Relaxed structures: PbTi2O5

Hydrostatic pressure was applied to PbTi2O5. The atoms and the lattice relaxed at each pressure.

PbTi2O5 (Pmmn), relaxed in r2SCAN (our DFT code):
{"group": "Pmmn", "origin": 2, "cell": {"a": 3.744, "b": 11.586, "c": 5.072}, "sites": [["O", "2b", 0.25, 0.75, 0.5317], ["O", "4e", 0.25, 0.0744, 0.4881], ["O", "4e", 0.25, 0.6158, 0.0638], ["Pb", "2a", 0.25, 0.25, 0.1214], ["Ti", "4e", 0.25, 0.5955, 0.3966]]}

PbTi2O5 (Pmmn), relaxed in optB88-vdW (VASP):
{"group": "Pmmn", "origin": 2, "cell": {"a": 3.773, "b": 11.641, "c": 4.933}, "sites": [["O", "2b", 0.25, 0.75, 0.5142], ["O", "4e", 0.25, 0.0751, 0.4946], ["O", "4e", 0.25, 0.6119, 0.039], ["Pb", "2a", 0.25, 0.25, 0.1326], ["Ti", "4e", 0.25, 0.5936, 0.3861]]}

PbTi2O5 (Pmmn), at 1.5 GPa, relaxed in r2SCAN (our DFT code) (doubtful: two programs disagree under PBEsol):
{"group": "Pmmn", "origin": 2, "cell": {"a": 3.776, "b": 11.601, "c": 4.735}, "sites": [["O", "2b", 0.25, 0.75, 0.5042], ["O", "4e", 0.25, 0.0749, 0.5001], ["O", "4e", 0.25, 0.6077, 0.025], ["Pb", "2a", 0.25, 0.25, 0.1326], ["Ti", "4e", 0.25, 0.5922, 0.3824]]}

PbTi2O5 (Pmmn), at 1.5 GPa, relaxed in PBEsol (our DFT code) (doubtful: two programs disagree under PBEsol):
{"group": "Pmmn", "origin": 2, "cell": {"a": 3.748, "b": 11.556, "c": 4.755}, "sites": [["O", "2b", 0.25, 0.75, 0.5056], ["O", "4e", 0.25, 0.0751, 0.4981], ["O", "4e", 0.25, 0.6091, 0.0268], ["Pb", "2a", 0.25, 0.25, 0.1316], ["Ti", "4e", 0.25, 0.5925, 0.3832]]}

PbTi2O5 (Pmmn), at 3 GPa, relaxed in r2SCAN (our DFT code):
{"group": "Pmmn", "origin": 2, "cell": {"a": 3.834, "b": 11.794, "c": 4.292}, "sites": [["O", "2b", 0.25, 0.75, 0.4862], ["O", "4e", 0.25, 0.0752, 0.5066], ["O", "4e", 0.25, 0.6019, 0.9913], ["Pb", "2a", 0.25, 0.25, 0.1181], ["Ti", "4e", 0.25, 0.5902, 0.3884]]}

PbTi2O5 (Pmmn), at 3 GPa, relaxed in PBEsol (our DFT code):
{"group": "Pmmn", "origin": 2, "cell": {"a": 3.851, "b": 11.917, "c": 4.082}, "sites": [["O", "2b", 0.25, 0.75, 0.4838], ["O", "4e", 0.25, 0.075, 0.507], ["O", "4e", 0.25, 0.6013, 0.982], ["Pb", "2a", 0.25, 0.25, 0.0957], ["Ti", "4e", 0.25, 0.5901, 0.4044]]}

PbTi2O5 (Pmmn), at 4.5 GPa, relaxed in r2SCAN (our DFT code):
{"group": "Pmmn", "origin": 2, "cell": {"a": 3.859, "b": 11.893, "c": 4.104}, "sites": [["O", "2b", 0.25, 0.75, 0.4834], ["O", "4e", 0.25, 0.0752, 0.5078], ["O", "4e", 0.25, 0.6007, 0.982], ["Pb", "2a", 0.25, 0.25, 0.1012], ["Ti", "4e", 0.25, 0.5899, 0.4005]]}

PbTi2O5 (Pmmn), at 4.5 GPa, relaxed in PBEsol (our DFT code):
{"group": "Pmmn", "origin": 2, "cell": {"a": 3.854, "b": 11.921, "c": 4.016}, "sites": [["O", "2b", 0.25, 0.75, 0.4822], ["O", "4e", 0.25, 0.0752, 0.5079], ["O", "4e", 0.25, 0.6008, 0.9782], ["Pb", "2a", 0.25, 0.25, 0.0884], ["Ti", "4e", 0.25, 0.59, 0.4091]]}

PbTi2O5 (Pmmn), at 6 GPa, relaxed in r2SCAN (our DFT code):
{"group": "Pmmn", "origin": 2, "cell": {"a": 3.862, "b": 11.901, "c": 4.041}, "sites": [["O", "2b", 0.25, 0.75, 0.4818], ["O", "4e", 0.25, 0.0754, 0.5083], ["O", "4e", 0.25, 0.6003, 0.9785], ["Pb", "2a", 0.25, 0.25, 0.0945], ["Ti", "4e", 0.25, 0.5897, 0.4049]]}

PbTi2O5 (Pmmn), at 6 GPa, relaxed in PBEsol (our DFT code):
{"group": "Pmmn", "origin": 2, "cell": {"a": 3.853, "b": 11.907, "c": 3.975}, "sites": [["O", "2b", 0.25, 0.75, 0.4807], ["O", "4e", 0.25, 0.0754, 0.5086], ["O", "4e", 0.25, 0.6004, 0.9754], ["Pb", "2a", 0.25, 0.25, 0.0841], ["Ti", "4e", 0.25, 0.5898, 0.4116]]}

PbTi2O5 (Pmmn), at 6 GPa, relaxed in optB88-vdW (VASP):
{"group": "Pmmn", "origin": 2, "cell": {"a": 3.885, "b": 11.959, "c": 4.016}, "sites": [["O", "2b", 0.25, 0.75, 0.4792], ["O", "4e", 0.25, 0.0763, 0.5091], ["O", "4e", 0.25, 0.6001, 0.9736], ["Pb", "2a", 0.25, 0.25, 0.0881], ["Ti", "4e", 0.25, 0.5896, 0.4093]]}
